Relaxed surfaces of BePo (P63mc)

Miller indices refer to the conventional cell with roughly a = 4.1 Å, c = 6.8 Å. A slab's termination, or an adsorbate's site, needn't be the most stable one. Unless it was free, the lattice is the bulk crystal's, which may come from another functional.

A (11-20) slab with CO added as an adsorbate (8 Be, 1 C, 1 O and 8 Po atoms), relaxed in r2SCAN+rVV10 with the first 8 atoms held:
18
Lattice="6.7967 0 0 0 7.1348 0 0 0 20.479" pbc="T T F"
Po 2.503 1.266 5.73
Po 5.901 5.869 5.73
Be 0.189 0.82 6.424
Be 3.587 6.315 6.424
Be 3.308 2.315 7.878
Be 6.707 4.82 7.878
Po 5.866 2.4 7.97
Po 2.468 4.735 7.97
Po 2.459 1.171 10.01
Po 5.872 5.964 9.992
Be 6.699 1.251 10.084
Be 3.312 5.892 10.095
Be 3.584 2.738 11.558
Be 0.068 4.586 11.863
Po 5.902 2.277 12.228
Po 2.564 4.847 12.267
C 6.307 5.36 13.288
O 5.979 5.827 14.267

A (11-20) slab with CO added as an adsorbate (8 Be, 1 C, 1 O and 8 Po atoms), relaxed in r2SCAN+rVV10 with the first 8 atoms held:
18
Lattice="6.7967 0 0 0 7.1348 0 0 0 20.479" pbc="T T F"
Po 2.503 1.266 5.73
Po 5.901 5.869 5.73
Be 0.189 0.82 6.424
Be 3.587 6.315 6.424
Be 3.308 2.315 7.878
Be 6.707 4.82 7.878
Po 5.866 2.4 7.97
Po 2.468 4.735 7.97
Po 2.468 1.17 10.008
Po 5.865 5.961 10.01
Be 6.706 1.246 10.101
Be 3.307 5.884 10.103
Be 3.587 2.757 11.546
Be 0.189 4.38 11.556
Po 5.897 2.292 12.255
Po 2.5 4.839 12.252
C 4.498 2.911 15.934
O 4.501 4.035 15.85

A (11-20) slab (8 Be and 8 Po atoms), relaxed in r2SCAN+rVV10 with the first 8 atoms held:
16
Lattice="6.7967 0 0 0 7.1348 0 0 0 20.479" pbc="T T F"
Po 2.503 1.266 5.73
Po 5.901 5.869 5.73
Be 0.189 0.82 6.424
Be 3.587 6.315 6.424
Be 3.308 2.315 7.878
Be 6.707 4.82 7.878
Po 5.866 2.4 7.97
Po 2.468 4.735 7.97
Po 2.468 1.168 10.012
Po 5.867 5.968 10.011
Be 6.707 1.254 10.102
Be 3.308 5.882 10.102
Be 3.588 2.749 11.559
Be 0.189 4.388 11.56
Po 5.902 2.302 12.251
Po 2.504 4.835 12.251
